Relaxed structures: amorphous Hf72Si28 oxynitride with 10% N

A learned potential made each cell by melting and quenching, and DFT then relaxed it at 0 K.

A cell of the glass, with its volume free (Hf24N6O57Si9), relaxed in r2SCAN+rVV10:
96
Lattice="10.4455 0 0 0 10.4455 0 0 0 10.4455" pbc="T T T"
O 8.824 2.306 0.335
O 6.122 3.495 0.294
Hf 1.887 4.129 0.308
O 2.362 2.162 0.533
O 5.496 7.306 0.513
O 3.793 4.823 0.598
O 1.439 6.134 0.647
O 8.748 10.075 0.733
O 3.147 8.02 0.825
O 8.304 7.215 0.961
Hf 7.984 3.997 1.069
O 3.566 0.265 1.23
O 6.185 0.617 1.194
O 0.174 8.109 1.227
Hf 4.811 9.11 1.394
Si 6.785 7.038 1.47
O 0.885 0.238 1.721
Si 2.288 1.111 1.797
O 9.506 4.839 2.043
O 6.618 5.529 2.043
O 1.439 3.809 2.2
Hf 4.941 4.336 2.186
O 6.681 8.442 2.345
Hf 8.982 8.76 2.35
O 4.637 2.342 2.442
Hf 1.963 7.355 2.354
Si 6.084 1.625 2.497
O 7.009 2.982 2.752
O 3.542 5.944 2.887
Si 0.273 4.488 3.095
O 3.849 8.751 3.161
O 2.278 1.402 3.361
O 9.161 0.062 3.579
N 0.88 5.974 3.645
O 6.584 0.591 3.673
N 0.744 8.595 3.726
O 8.836 7.396 3.773
Hf 0.882 0.168 4.101
O 10.27 3.379 4.227
O 5.021 4.331 4.231
Si 10.361 7.21 4.308
Si 7.965 0.538 4.565
Hf 3.469 5.645 4.894
O 8.18 4.986 4.998
O 5.186 6.949 5.14
Hf 4.237 8.732 5.088
Hf 6.683 3.726 5.21
N 8.058 2.064 5.348
O 2.574 10.219 5.406
Si 9.734 2.578 5.55
O 5.07 0.193 5.653
O 2.747 7.478 5.658
N 0.188 1.172 5.82
O 10.187 6.946 5.922
O 7.874 9.986 5.887
O 3.125 2.349 6.008
Si 3.66 0.858 6.098
O 1.836 5.122 6.162
O 5.709 2.636 6.688
O 4.335 5.009 6.668
Hf 8.869 5.52 6.773
O 9.732 3.606 6.884
Hf 6.812 1.012 7.121
O 6.955 4.755 7.146
Hf 5.766 6.495 7.099
O 7.736 7.236 7.226
O 5.023 8.477 7.233
O 0.54 8.963 7.223
Hf 1.472 6.866 7.265
Hf 2.726 3.771 7.404
Hf 1.205 0.415 7.502
Hf 8.906 8.835 7.556
N 3.412 0.238 7.701
O 1.34 2.446 8.228
O 10.277 6.132 8.229
Si 3.965 9.145 8.278
N 7.781 2.317 8.404
O 2.896 7.899 8.478
O 7.518 9.971 8.476
Hf 5.971 3.559 8.706
O 2.391 5.387 8.746
O 9.95 0.597 8.804
Hf 9.754 2.713 8.866
O 3.914 3.071 8.912
O 5.262 5.817 8.89
O 5.666 1.331 9.022
O 9.656 8.252 9.335
O 1.878 10.394 9.553
Hf 3.69 1.109 9.68
O 4.623 9.531 9.706
O 8.224 5.108 9.869
O 0.094 4.208 9.95
Hf 3.683 6.517 9.983
Hf 7.518 0.864 10.063
Hf 9.872 6.334 10.284
Hf 0.186 9.764 10.399

A cell of the glass, with its volume free (Hf24N6O59Si10), relaxed in r2SCAN+rVV10:
99
Lattice="10.9692 0 0 0 10.9692 0 0 0 10.9692" pbc="T T T"
O 10.317 5.674 0.088
O 5 1.212 0.22
Hf 8.635 1.312 0.257
O 2.61 1.994 0.478
Hf 8.441 6.23 0.506
O 9.588 8.363 0.594
Hf 0.511 8.84 0.556
Si 0.822 5.634 0.718
Hf 4.814 8.198 0.787
O 1.325 10.79 0.804
Hf 3.396 0.068 0.991
O 3.746 4.778 1.145
O 10.515 1.782 1.153
Hf 4.449 2.903 1.238
O 1.163 7.118 1.357
Hf 7.991 9.232 1.457
O 8.025 4.755 1.721
O 7.629 2.164 1.798
O 3.144 8.95 1.778
O 0.956 4.523 1.891
O 7.828 7.328 2.202
O 6.048 9.445 2.233
O 9.017 10.892 2.158
Hf 0.11 0.447 2.544
O 5.118 7.055 2.546
Si 7.466 3.545 2.614
O 0.433 9.384 2.627
N 4.071 0.875 2.746
O 5.786 3.694 2.725
Si 1.839 4.545 3.241
O 3.155 3.511 3.291
O 2.648 6.011 3.331
Hf 1.795 7.996 3.27
Hf 4.638 5.286 3.387
O 1.141 1.698 3.683
Hf 6.693 7.711 3.784
O 8.232 9.219 3.819
Hf 5.517 10.763 3.795
Si 8.613 10.798 3.836
O 7.26 0.628 4.133
O 8.114 3.618 4.108
O 0.402 6.998 4.236
O 10.007 0.427 4.375
Hf 3.038 1.638 4.416
O 6.341 5.915 4.495
N 0.957 4.303 4.684
O 2.227 9.261 4.731
O 5.533 9.026 4.929
O 4.468 0.507 5.349
Si 0.222 5.808 5.296
O 4.159 5.27 5.396
Hf 0.156 2.322 5.583
O 9.626 5.648 5.614
O 6.421 2.617 5.739
Si 7.902 3.265 5.717
O 3.51 2.808 5.985
N 1.673 0.771 6.106
O 9.234 2.388 6.067
Si 1.667 9.927 6.096
Hf 2.589 4.549 6.435
Hf 5.873 5.786 6.606
O 1.126 6.017 6.656
O 0.217 9.517 6.706
O 7.603 6.953 6.78
Hf 5.111 1.825 6.945
Hf 4.866 9.213 6.931
N 7.704 4.41 7.015
Si 8.74 5.795 6.997
O 0.796 3.395 7.11
O 4.778 7.294 7.132
N 2.927 9.846 7.294
O 5.774 10.967 7.418
Si 2.429 0.477 7.72
O 5.208 4.707 8.196
O 9.818 5.771 8.206
O 3.611 1.333 8.393
O 2.66 4.674 8.373
Hf 10.565 9.829 8.6
O 6.147 2.026 8.671
Hf 0.552 4.832 8.702
O 1.17 0.453 8.769
O 8.786 8.93 8.8
O 6.045 9.102 8.768
Hf 6.945 3.862 9.15
Hf 5.653 0.224 9.549
O 0.728 8.651 9.601
Si 7.413 9.072 9.618
O 0.235 3.233 9.731
O 7.497 5.59 9.937
O 8.351 2.718 9.993
Hf 3.906 5.107 10
O 10.126 0.191 10.149
O 1.765 5.46 10.39
O 4.373 6.929 10.389
Hf 0.813 1.579 10.496
O 5.371 3.757 10.587
O 4.37 9.848 10.635
N 7.41 10.551 10.603
O 7.048 8.036 10.907

A cell of the glass, with its volume free (Hf26N8O60Si10), relaxed in r2SCAN+rVV10:
104
Lattice="10.8086 0 0 0 10.8086 0 0 0 10.8086" pbc="T T T"
O 1.781 10.637 0.104
N 9.326 4.338 0.18
Hf 2.842 6.339 0.158
O 8.63 0.498 0.299
Hf 0.51 3.878 0.331
Hf 5.577 3.107 0.362
Si 2.898 9.495 0.435
O 9.641 7.163 0.72
O 10.499 2.114 1.013
O 6.363 1.411 1.118
O 2.136 8.178 1.103
Hf 2.904 1.415 1.175
Hf 8.463 2.381 1.196
O 5.443 8.547 1.251
N 3.851 10.523 1.375
O 6.98 3.941 1.482
O 1.343 5.466 1.484
Hf 8.501 5.458 1.75
O 6.893 6.588 1.657
O 10.488 9.771 1.704
O 4.234 2.914 1.95
O 3.89 6.195 2.062
Hf 0.233 7.732 2.206
Hf 5.722 10.475 2.225
O 7.504 9.644 2.575
O 1.758 1.303 2.777
O 9.114 3.717 2.888
O 8.707 1.351 3.047
O 9.804 6.227 3.002
Hf 5.398 7.291 3.014
Hf 9.189 10.194 3.259
Hf 2.539 5.563 3.418
O 5.013 9.183 3.737
O 5.08 0.969 3.849
O 5.951 5.02 3.932
N 1.285 7.055 3.93
O 10.163 8.572 3.904
Si 8.684 2.644 4.035
Hf 5.114 3.101 4.016
Si 1.669 0.671 4.24
O 1.052 4.3 4.317
O 7.115 2.824 4.424
O 6.804 7.282 4.446
O 2.447 10.026 4.516
O 3.478 4.091 4.63
O 3.858 6.777 4.61
O 0.159 0.25 4.676
Hf 10.533 5.76 4.873
Si 6.941 5.791 5.033
Hf 0.851 8.811 5.231
Hf 4.465 10.386 5.233
O 2.413 1.652 5.275
N 8.563 5.229 5.324
O 8.692 10.284 5.327
O 9.222 2.406 5.54
Hf 2.062 3.457 5.978
O 5.3 2.807 6.134
Si 3.527 7.151 6.161
O 6.198 10.152 6.308
Hf 7.474 3.414 6.433
O 10.339 7.13 6.414
Si 7.705 9.611 6.431
O 1.977 7.553 6.491
O 4.228 8.592 6.472
O 0.551 4.742 6.705
N 6.584 5.374 6.701
Hf 10.146 0.51 6.822
O 7.804 8.065 6.794
O 0.437 2.332 7.093
N 0.486 9.718 7.076
O 3.998 0.319 7.19
O 3.837 5.935 7.167
Hf 8.49 6.326 7.34
O 7.103 1.932 7.721
O 8.417 10.374 7.71
Si 10.641 3.721 7.782
Hf 5.021 1.914 7.928
O 2.997 3.007 7.903
N 8.981 4.072 8.006
Hf 0.628 7.899 8.114
Hf 4.766 9.476 8.29
Hf 5.397 5.63 8.403
O 5.727 7.783 8.675
O 9.929 1.006 8.928
O 9.708 7.045 8.891
O 5.859 0.176 9.099
O 5.36 3.716 9.07
O 0.593 4.038 9.168
Hf 7.823 0.724 9.254
O 1.8 6.949 9.407
Si 2.728 2.997 9.507
N 7.366 5.724 9.453
Si 8.3 4.309 9.597
O 3.551 9.08 9.806
O 10.559 9.13 9.841
O 3.978 1.993 10.082
O 7.593 2.773 10.052
Si 9.39 8.038 10.171
O 7.918 8.682 10.181
O 4.733 6.169 10.347
O 1.592 2.175 10.39
O 2.778 4.331 10.438
Hf 10.653 0.287 10.719
Hf 6.374 7.443 10.661

A cell of the glass, with its volume free (Hf24N6O57Si9), relaxed in r2SCAN+rVV10:
96
Lattice="10.7875 0 0 0 10.7875 0 0 0 10.7875" pbc="T T T"
N 3.234 5.709 0.174
Hf 1.115 5.68 0.269
O 5.97 3.773 0.418
O 3.623 8.439 0.375
O 10.085 4.693 0.613
O 5.574 0.07 0.675
Hf 4.961 7.008 0.746
O 6.98 7.779 0.693
Si 9.915 3.05 0.904
O 8.266 2.982 1.138
O 1.292 7.311 1.291
Hf 7.15 9.811 1.302
Hf 3.631 4.015 1.36
Hf 3.803 10.155 1.437
O 3.794 1.726 1.532
O 1.738 10.203 1.516
O 8.605 0.347 1.621
Si 7.154 4.019 1.624
O 1.637 4.132 1.639
O 9.303 7.62 1.601
O 7.683 5.556 1.672
Hf 0.159 8.772 1.759
O 4.773 5.617 2.191
O 5.256 8.763 2.305
N 10.407 2.385 2.44
Si 9.58 0.919 2.784
O 6.53 3.82 3.097
O 7.731 9.196 3.156
O 10.604 10.498 3.166
Hf 8.205 7.168 3.252
O 5.972 1.266 3.41
O 3.535 10.398 3.435
Hf 1.282 3.194 3.458
Hf 4.065 1.634 3.649
N 3.464 3.666 3.565
O 0.573 8.29 3.693
O 6.268 6.901 3.911
Si 5.291 8.293 3.923
O 9.661 5.946 3.968
O 1.816 1.41 4.105
Hf 1.648 10.13 4.081
O 8.679 0.94 4.179
Hf 4.973 5.034 4.198
O 3.795 7.769 4.242
Hf 7.194 2.379 4.579
O 8.544 3.774 5.109
O 0.426 4.062 5.056
Si 9.719 4.822 5.139
O 8.782 8.151 5.059
N 5.862 9.384 5.073
Hf 7.801 9.955 5.068
O 5.681 3.516 5.46
Hf 10.768 7.675 5.58
O 4.116 1.302 5.685
O 1.716 9.041 5.725
O 4.339 5.821 5.894
O 6.898 0.997 5.991
O 1.544 6.45 6.226
Hf 3.241 7.496 6.195
O 9.965 5.721 6.491
Hf 5.26 10.633 6.626
Hf 4.464 2.878 6.931
O 10.249 8.746 7.143
Hf 0.91 4.672 7.229
O 3.911 9.263 7.199
O 2.816 3.881 7.299
N 7.045 10.038 7.748
O 10.556 3.189 7.814
O 4.586 1.257 8.151
O 3.36 7.015 8.283
O 9.028 1.106 8.392
O 5.467 3.921 8.442
O 0.782 0.785 8.505
Si 10.41 1.913 8.778
Si 7.627 0.499 8.852
Si 7.021 8.874 9.017
Hf 3.565 5.126 9.068
O 1.461 5.197 9.06
O 8.211 7.757 9.103
Hf 10.325 8.622 9.062
Hf 3.46 8.851 9.128
O 1.49 9.102 9.26
O 5.515 8.535 9.434
O 6.705 1.623 9.519
Si 6.342 4.517 9.686
O 7.888 4.84 9.665
O 5.521 5.916 9.852
O 10.43 6.866 9.962
O 7.75 10.046 10.055
O 3.285 0.077 10.177
Hf 4.775 1.568 10.179
O 3.61 3.223 10.162
Hf 1.15 0.274 10.386
N 10.64 2.087 10.472
Hf 8.586 6.422 10.749
O 10.382 9.798 10.748

A cell of the glass, with its volume free (Hf24N6O59Si10), relaxed in r2SCAN+rVV10:
99
Lattice="10.9935 0 0 0 10.9935 0 0 0 10.9935" pbc="T T T"
Hf 8.37 4.461 0.019
O 0.843 6.967 0.034
O 10.935 0.966 0.106
O 5.98 8.612 0.129
Si 5.171 3.031 0.219
O 1.82 4.388 0.49
O 9.539 8.14 0.489
Hf 10.102 10.107 0.482
Hf 7.709 1.38 0.593
Hf 0.104 2.914 0.6
O 10.32 4.957 0.573
Hf 7.681 7.538 0.609
O 6.542 3.76 0.744
O 2.864 8.683 0.83
O 3.646 6.029 0.986
O 4.886 10.756 1.301
N 9.098 2.808 1.424
O 7.95 5.785 1.508
O 4.358 2.844 1.642
O 8.402 10.598 1.663
Hf 0.868 5.766 1.782
Hf 4.817 8.898 1.932
O 0.529 9.865 1.865
Si 1.822 8.955 2.14
O 0.881 2.565 2.312
O 6.615 7.796 2.362
Si 3.912 5.959 2.631
N 7.029 1.656 2.658
O 1.277 7.508 2.703
O 5.311 5.199 2.885
Si 8.465 2.663 3.015
Hf 5.679 3.2 3.031
O 2.991 9.606 3.088
O 2.597 5.279 3.277
O 4.123 7.42 3.285
Hf 7.289 6.094 3.395
Hf 7.272 10.715 3.441
O 7.593 4.01 3.495
O 0.184 4.92 3.584
O 5.541 9.713 3.71
O 8.962 7.02 3.763
N 9.475 2.054 4.189
Hf 0.368 2.831 4.177
O 8.856 9.948 4.37
O 2.46 2.635 4.811
Hf 3.868 8.992 4.904
O 5.041 3.03 4.992
Hf 1.424 5.687 5.064
O 7.209 0.736 5.225
O 6.529 6.065 5.204
Hf 9.364 8.195 5.235
O 0.507 1.071 5.316
O 2.108 9.775 5.519
Hf 9.548 0.54 5.734
O 0.073 7.076 5.674
Si 3.568 3.352 5.767
O 2.613 7.263 5.807
O 4.309 10.867 5.785
Hf 2.341 0.715 6.049
O 0.576 4.124 6.109
Hf 5.604 1.329 6.201
O 3.246 4.875 6.2
O 5.062 7.998 6.266
O 10.508 9.628 6.279
Si 6.41 7.013 6.478
N 7.867 7.897 6.619
Hf 1.101 8.501 6.78
O 3.7 2.21 6.926
N 9.569 1.977 7.309
O 8.351 10.508 7.402
Hf 3.828 6.703 7.599
O 5.731 6.144 7.687
O 1.64 0.347 7.794
O 6.376 1.618 7.89
Hf 10.764 3.485 7.883
Si 8.074 8.979 7.932
O 2.757 8.518 7.976
O 0.606 7.44 8.485
Hf 8.168 1.238 8.559
O 6.598 9.037 8.632
O 9.977 4.977 8.862
O 9.198 8.455 8.943
O 2.751 5.884 9.349
O 0.777 2.682 9.435
O 4.366 7.661 9.451
Si 5.373 8.889 9.63
Hf 1.429 0.687 9.706
Hf 10.168 6.827 9.737
O 4.525 10.261 9.686
Hf 2.148 8.074 9.906
O 8.356 2.713 9.953
O 8.06 6.277 10.084
O 0.869 9.736 10.084
O 8.566 0.068 10.206
O 4.257 3.991 10.271
N 5.771 1.566 10.641
O 3.048 1.039 10.718
Si 3.107 5.042 10.71
Si 4.549 0.426 10.855
